Relaxed structures: Pm-3m ZrRu(110) on Pnnm CrB4(001)

5 cells of ZrRu(110) on 3 of CrB4(001), with [1-10] along [100]; the film is strained by +2.3% and +0.5% in the plane and −1.5% along its normal. The learned potential PET-MAD placed the film on the substrate, for up to three pairs of terminations. DFT then relaxed up to 6 Å on each side of the interface, with the rest of the substrate held and the rest of the film rigid, and the same atoms of each slab alone.

The interface (84 B, 21 Cr, 25 Ru and 25 Zr atoms), relaxed in r2SCAN+rVV10:
155
Lattice="4.7061 0 0 0 16.3548 0 0 0 33.6" pbc="T T F"
Cr 0.002 0 7.142
B 3.712 1.749 7.12
B 1.001 3.704 7.117
Cr 0.002 5.452 7.142
B 3.712 7.2 7.12
B 1.001 9.155 7.117
Cr 0.002 10.903 7.142
B 3.712 12.652 7.12
B 1.001 14.607 7.117
B 0.652 2.087 7.195
B 4.056 3.367 7.197
B 0.652 7.538 7.195
B 4.056 8.819 7.197
B 0.652 12.99 7.195
B 4.056 14.271 7.197
B 3.082 0.711 8.361
B 1.283 0.981 8.395
Cr 2.355 2.726 8.449
B 3.425 4.471 8.395
B 1.622 4.74 8.367
B 3.082 6.162 8.361
B 1.283 6.433 8.395
Cr 2.355 8.177 8.449
B 3.425 9.923 8.395
B 1.622 10.192 8.367
B 3.082 11.614 8.361
B 1.283 11.884 8.395
Cr 2.355 13.629 8.449
B 3.425 15.374 8.395
B 1.622 15.643 8.367
B 3.628 1.735 9.841
B 0.756 2.022 9.841
B 3.95 3.431 9.841
B 1.079 3.717 9.841
B 3.628 7.187 9.841
B 0.756 7.473 9.841
B 3.95 8.882 9.841
B 1.079 9.169 9.841
B 3.628 12.638 9.841
B 0.756 12.925 9.841
B 3.95 14.334 9.841
B 1.079 14.62 9.841
Cr 0.001 0.001 9.855
Cr 0.001 5.453 9.855
Cr 0.001 10.904 9.855
B 3.121 0.717 11.248
B 1.292 0.982 11.248
Cr 2.353 2.726 11.248
B 3.414 4.47 11.248
B 1.585 4.734 11.248
B 3.121 6.169 11.248
B 1.292 6.434 11.248
Cr 2.353 8.177 11.248
B 3.414 9.921 11.248
B 1.585 10.186 11.248
B 3.121 11.621 11.248
B 1.292 11.885 11.248
Cr 2.353 13.629 11.248
B 3.414 15.373 11.248
B 1.585 15.637 11.248
B 3.645 7.191 12.642
B 0.763 7.463 12.634
B 3.944 8.892 12.634
B 1.061 9.164 12.643
Cr 0 0 12.693
B 3.636 1.738 12.699
B 0.779 2.003 12.691
B 3.938 3.441 12.675
B 1.064 3.707 12.68
Cr 4.704 5.451 12.651
Cr 0.002 10.904 12.651
B 3.642 12.648 12.68
B 0.768 12.914 12.676
B 3.927 14.351 12.69
B 1.071 14.617 12.699
B 1.32 6.426 14.044
Cr 2.354 8.178 14.014
B 3.387 9.929 14.044
B 1.294 0.994 14.143
Cr 2.359 2.752 14.129
B 3.423 4.484 14.082
B 1.581 4.747 14.099
B 3.09 6.167 14.075
B 1.617 10.188 14.074
B 3.126 11.608 14.099
B 1.284 11.871 14.082
Cr 2.348 13.602 14.13
B 3.413 15.361 14.143
B 3.119 0.723 14.167
B 1.587 15.632 14.167
B 0.728 7.473 15.319
B 3.98 8.882 15.319
Cr 0 0 15.443
Cr 4.673 5.535 15.362
B 3.692 7.258 15.397
B 1.016 9.097 15.397
Cr 0.035 10.818 15.363
B 0.747 2.059 15.512
B 4.011 3.462 15.453
B 1.01 3.777 15.483
B 3.697 12.577 15.485
B 0.696 12.893 15.454
B 3.959 14.296 15.512
B 3.677 1.773 15.57
B 1.029 14.582 15.571
Zr 2.353 0 17.173
Zr 2.293 6.426 17.263
Ru 4.704 8.17 17.334
Zr 2.414 9.928 17.262
Zr 2.376 3.11 17.406
Zr 2.33 13.246 17.407
Ru 0.023 4.602 17.503
Ru 4.682 11.756 17.503
Ru 0.008 1.541 17.567
Ru 4.698 14.816 17.567
Ru 2.359 4.902 19.644
Zr 4.694 6.535 19.624
Ru 2.352 8.178 19.564
Zr 0.012 9.822 19.622
Ru 2.347 11.454 19.644
Zr 0 0.001 19.712
Ru 2.356 1.593 19.698
Ru 2.349 14.764 19.698
Zr 0.008 3.246 19.75
Zr 4.698 13.111 19.75
Zr 2.353 0.001 21.934
Ru 0 1.636 21.934
Zr 2.353 3.272 21.934
Ru 0 4.907 21.934
Zr 2.353 6.543 21.934
Ru 0 8.178 21.934
Zr 2.353 9.814 21.934
Ru 0 11.449 21.934
Zr 2.353 13.085 21.934
Ru 0 14.72 21.934
Zr 0 0.002 24.237
Ru 2.351 1.634 24.225
Zr 0 3.273 24.237
Ru 2.351 4.905 24.225
Zr 0 6.544 24.237
Ru 2.351 8.176 24.225
Zr 0 9.815 24.237
Ru 2.351 11.447 24.225
Zr 0 13.086 24.237
Ru 2.351 14.718 24.225
Ru 4.703 1.636 26.277
Ru 4.703 4.907 26.277
Ru 4.703 8.178 26.277
Ru 4.703 11.449 26.277
Ru 4.703 14.72 26.277
Zr 2.35 0.002 26.501
Zr 2.35 3.273 26.501
Zr 2.35 6.544 26.501
Zr 2.35 9.815 26.501
Zr 2.35 13.086 26.501

The strained slab of Pm-3m ZrRu(110) alone (25 Ru and 25 Zr atoms), relaxed in r2SCAN+rVV10:
50
Lattice="4.7061 0 0 0 16.3548 0 0 0 22.4" pbc="T T F"
Zr 2.369 0.005 6.65
Zr 2.367 9.817 6.65
Zr 2.365 3.275 6.651
Zr 2.368 6.546 6.65
Zr 2.366 13.087 6.651
Ru 4.644 1.64 6.854
Ru 4.645 4.911 6.855
Ru 4.646 8.182 6.855
Ru 4.648 11.453 6.855
Ru 4.642 14.724 6.855
Zr 0 0.004 8.921
Ru 2.347 1.639 8.937
Zr 4.705 3.275 8.921
Ru 2.347 4.91 8.937
Zr 0 6.546 8.921
Ru 2.347 8.181 8.937
Zr 0 9.817 8.921
Ru 2.347 11.452 8.937
Zr 4.705 13.088 8.922
Ru 2.347 14.723 8.938
Zr 2.352 0.004 11.202
Ru 4.705 1.639 11.202
Zr 2.352 3.275 11.202
Ru 4.705 4.91 11.202
Zr 2.352 6.546 11.202
Ru 4.705 8.182 11.202
Zr 2.352 9.817 11.202
Ru 4.705 11.452 11.202
Zr 2.352 13.088 11.202
Ru 4.705 14.723 11.202
Zr 0 0.006 13.506
Ru 2.35 1.638 13.493
Zr 0 3.277 13.506
Ru 2.35 4.909 13.493
Zr 0 6.548 13.506
Ru 2.35 8.18 13.493
Zr 0 9.819 13.506
Ru 2.35 11.451 13.493
Zr 0 13.09 13.506
Ru 2.35 14.722 13.493
Ru 4.702 1.639 15.545
Ru 4.702 4.91 15.545
Ru 4.702 8.181 15.545
Ru 4.702 11.452 15.545
Ru 4.702 14.723 15.545
Zr 2.35 0.006 15.77
Zr 2.35 3.277 15.77
Zr 2.35 6.548 15.77
Zr 2.35 9.819 15.77
Zr 2.35 13.09 15.77
